Relaxed point defects in LaSc3S8Ag4 (P3m1)

Each is one defect in a periodic cell, named by the atoms that it adds and removes. Nearby atoms may have rearranged, and its site needn't be the most stable one. Unless it was free, the lattice is the bulk crystal's, which may come from another functional.

Sc in place of one S atom (Ag12La3S23Sc10, charge -2, atomic moments summing to 0.6 μB), loosely relaxed in r2SCAN:
48
Lattice="3.9253 -6.7988 6.6193 -7.8505 0 6.6193 -3.9253 -6.7988 -6.6193" pbc="T T T"
Ag -2.035 -7.987 -2.753
Ag -3.925 -3.738 -1.817
S -4.011 -9.204 -1.647
S -1.697 -5.69 -1.571
S -6.278 -5.839 -1.466
Sc -2.033 -10.154 -0.281
La -3.967 -6.731 -0.19
Sc -1.686 -3.549 -0.021
Sc -5.854 -10.096 0.111
Sc -7.907 -6.853 0.14
Sc -6.128 -3.575 0.065
S -0.072 -11.217 1.227
S -1.869 -7.992 1.18
S -3.907 -4.293 1.225
S -2.194 -1.271 1.168
S -3.836 -11.159 1.368
S -9.736 -8.074 1.443
S -5.992 -7.913 1.433
S -8.018 -4.565 1.414
S 0.099 -4.634 1.391
Sc -0.088 -9.107 2.422
Ag -0.233 -6.151 3.36
Ag -9.283 -3.556 3.436
Ag -2.444 -10.661 3.457
Ag -3.944 -4.807 3.629
Ag -2.12 -1.294 3.642
Ag -5.68 -1.135 3.718
Ag -5.69 -7.733 3.834
Ag -7.741 -11.391 3.902
Ag -1.573 -8.216 4.607
Ag 1.307 -8.12 4.615
S -5.743 -12.468 5.048
S -7.798 -9.052 5.043
S -5.908 -5.56 5.128
S 1.887 -5.539 5.054
S -4.01 -9.161 5.185
S -7.548 -2.498 5.159
S -1.951 -5.362 5.264
S -3.909 -2.3 5.292
Sc -5.885 -10.299 6.442
Sc -7.787 -6.748 6.486
La -7.837 -0.085 6.539
Sc -0.027 -6.503 6.69
Sc -5.803 -3.441 6.718
La -3.904 -6.757 6.761
S -6.024 -8.082 7.929
S -1.707 -8.082 7.872
S -3.832 -4.309 8.111

Sc in place of one S atom (Ag12La3S23Sc10, charge -4, atomic moments summing to 0.6 μB), loosely relaxed in r2SCAN:
48
Lattice="3.9253 -6.7988 6.6193 -7.8505 0 6.6193 -3.9253 -6.7988 -6.6193" pbc="T T T"
Ag -2.019 -8.033 -2.751
Ag -3.923 -3.764 -1.834
S -4.019 -9.193 -1.622
S -1.624 -5.714 -1.631
S -6.308 -5.859 -1.488
Sc -2.041 -10.172 -0.203
La -3.912 -6.676 -0.24
Sc -1.782 -3.543 -0.082
Sc -6.022 -3.624 0.02
Sc -5.829 -10.087 0.121
Sc -7.897 -6.845 0.151
S -0.066 -11.232 1.225
S -1.884 -7.951 1.195
S -2.176 -1.263 1.212
S -3.899 -4.357 1.337
S -3.863 -11.19 1.377
S -9.772 -8.041 1.429
S -5.96 -7.888 1.423
S -7.968 -4.564 1.395
S 0.042 -4.563 1.386
Sc -0.104 -9.109 2.397
Ag -0.251 -6.16 3.311
Ag -2.44 -10.655 3.423
Ag -9.281 -3.546 3.398
Ag -3.933 -4.886 3.699
Ag -2.127 -1.294 3.669
Ag -5.619 -1.124 3.709
Ag -5.691 -7.728 3.841
Ag -7.747 -11.363 3.898
Ag -1.561 -8.232 4.61
Ag 1.297 -8.123 4.615
S -5.746 -12.458 5.036
S 1.848 -5.502 5.006
S -7.795 -9.057 5.098
S -7.519 -2.486 5.113
S -4.027 -9.172 5.192
S -5.936 -5.554 5.162
S -1.938 -5.349 5.269
S -3.913 -2.302 5.322
Sc -5.886 -10.298 6.491
Sc -7.828 -6.708 6.56
La -3.905 -6.77 6.746
Sc -0.012 -6.533 6.677
Sc -5.85 -3.435 6.735
S -6.029 -8.072 7.922
S -1.683 -8.105 7.865
S -3.85 -4.315 8.097
La -3.948 -6.856 13.1

Sc in place of one Ag atom (Ag11La3S24Sc10, charge +2), loosely relaxed in r2SCAN:
48
Lattice="3.9253 -6.7988 6.6193 -7.8505 0 6.6193 -3.9253 -6.7988 -6.6193" pbc="T T T"
La -3.924 -6.766 -6.517
Ag -2.039 -7.978 -2.833
Ag -5.842 -7.893 -2.817
Ag -3.99 -4.567 -2.846
S -1.824 -5.583 -1.623
S -3.926 -9.159 -1.547
S -5.98 -5.608 -1.531
Sc -7.843 -6.86 -0.083
Sc -1.961 -10.206 -0.047
Sc -0.006 -6.874 0.079
La -3.952 -6.82 0.096
Sc -2.025 -3.362 0.079
S -3.924 -11.331 1.198
S 0.001 -4.531 1.21
S 0.005 -11.098 1.342
S -6.09 -8.048 1.336
S -7.847 -4.529 1.28
S -1.79 -8.055 1.36
S -9.614 -8.016 1.358
S -3.951 -4.322 1.353
S -2.16 -1.224 1.364
Ag -3.923 -11.335 3.609
Ag 0.007 -4.538 3.63
Sc -7.851 -4.529 3.745
Ag -7.827 -11.375 3.808
Ag -5.821 -7.992 3.765
Ag -1.997 -7.934 3.802
Ag 2.001 -7.849 3.784
Ag -3.852 -4.575 3.785
Ag -5.849 -1.042 3.766
S -6.026 -5.587 4.993
S -7.845 -2.423 5.002
S -5.791 -12.413 5.093
S -3.927 -9.175 5.087
S 0.03 -9.074 5.129
S -7.846 -9.033 5.132
S -1.882 -5.622 5.067
S 1.888 -5.619 5.074
S -3.946 -2.277 5.133
Sc -5.943 -10.177 6.534
Sc -1.909 -10.163 6.526
Sc -0.006 -6.794 6.572
Sc -1.956 -3.408 6.571
La -3.889 -6.813 6.713
Sc -5.814 -3.369 6.699
S -6.063 -8.058 7.974
S -1.768 -8.055 7.955
S -3.905 -4.322 7.984

Sc in place of one Ag atom (Ag11La3S24Sc10, charge +1, atomic moments summing to 0.7 μB), loosely relaxed in r2SCAN:
48
Lattice="3.9253 -6.7988 6.6193 -7.8505 0 6.6193 -3.9253 -6.7988 -6.6193" pbc="T T T"
La -3.914 -6.838 -6.539
Ag -2.025 -7.959 -2.828
Ag -5.835 -7.882 -2.822
Ag -3.984 -4.575 -2.848
S -1.829 -5.586 -1.598
S -3.92 -9.151 -1.538
S -5.969 -5.608 -1.523
Sc -7.848 -6.859 -0.058
Sc -1.954 -10.206 -0.04
Sc -2.006 -3.36 0.038
Sc 0.013 -6.864 0.065
La -3.943 -6.818 0.089
S -3.927 -11.332 1.201
S -0.01 -4.525 1.217
S 0.011 -11.133 1.334
S -6.069 -8.037 1.339
S -7.844 -4.53 1.284
S -3.955 -4.313 1.35
S -1.786 -8.053 1.359
S -9.602 -8.024 1.364
S -2.162 -1.222 1.363
Ag -3.916 -11.348 3.614
Ag 0.005 -4.534 3.635
Ag -7.815 -11.387 3.793
Ag -5.815 -8.005 3.77
Ag -2.022 -7.927 3.799
Ag 1.994 -7.823 3.799
Ag -3.865 -4.588 3.785
Sc -7.818 -4.526 3.778
Ag -5.858 -1.047 3.76
S -6.012 -5.636 5.007
S -7.867 -2.397 5.011
S -5.789 -12.421 5.096
S -3.923 -9.179 5.1
S -7.842 -9.055 5.144
S 0.009 -9.066 5.119
S -1.885 -5.619 5.079
S 1.891 -5.598 5.091
S -3.927 -2.266 5.114
Sc -5.933 -10.177 6.547
Sc -1.92 -10.155 6.53
Sc 0.004 -6.799 6.576
Sc -5.865 -3.391 6.59
Sc -1.969 -3.394 6.578
La -3.941 -6.772 6.703
S -1.791 -8.034 7.943
S -6.059 -8.065 7.994
S -3.902 -4.296 7.976
